Crystal record: Zr6Ga2CN (Amm2)

This crystal was modelled from Zr3GaN (Cmcm; itself a constructed crystal) by making a 2 + 2 superlattice of N and C (001) planes (on the ordered crystal's own axes).

The geometry is from r2SCAN (VASP, 520 eV cutoff) under symmetry constraints. Values from PBEsol (VASP) and the machine-learned potential SevenNet-0 follow a separate relaxation.

Computing times, on virtual CPUs of a shared Intel Xeon server
Method | k-points | One run
r2SCAN (VASP) | 10×10×2 | 10 min on 16 CPUs
PBEsol (VASP) | 10×10×2 | 5.9 min on 16 CPUs
mTASK (VASP) | 10×10×2 | 41 min on 16 CPUs
SevenNet-0 | n/a | under 1 s on 1 CPU
One run is the wall time to compute the 20-atom cell from scratch, at fixed geometry with those k-points, plus any analysis of its bands, orbitals and charges, which differs between methods.

The formation energy's elemental references include diamond-cubic C. The density of states is a broadened average over interpolated bands, and can be 20% or more from the value at the Fermi level itself.

The crystal is orthorhombic (Amm2). Its primitive cell in POSCAR format:
Zr6Ga2CN
1.0
3.4101 0 0
-1.705 5.7356 0
0 0 17.8878
C N Ga Zr
2 2 4 12
Direct
0.9988 0.9977 0.9987
0.9988 0.9977 0.2513
0.0014 0.0027 0.5013
0.0014 0.0027 0.7487
0.2525 0.5049 0.3775
0.2525 0.5049 0.8725
0.7467 0.4935 0.125
0.7485 0.497 0.625
0.9495 0.8991 0.377
0.9495 0.8991 0.873
0.0483 0.0965 0.125
0.0526 0.1052 0.625
0.6279 0.2558 0.4786
0.6273 0.2546 0.9743
0.37 0.7401 0.0226
0.3745 0.749 0.5244
0.37 0.7401 0.2274
0.3745 0.749 0.7256
0.6273 0.2546 0.2757
0.6279 0.2558 0.7714

At 0 K, SevenNet-0 finds no imaginary vibration in a supercell of 40 atoms.

Method | Formation energy (eV/atom) | Volume per atom (Å³) | Bulk modulus (GPa) | Density of states within 0.4 eV of E_F (states/eV per atom)
r2SCAN | −1.015 | 17.49 | n/a | 0.58
PBEsol | −0.964 | 17.03 | n/a | 0.64
SevenNet-0 | −0.857 | 17.65 | 118 | n/a

It has no band gap in r2SCAN, and the states at the Fermi level are mainly Zr d.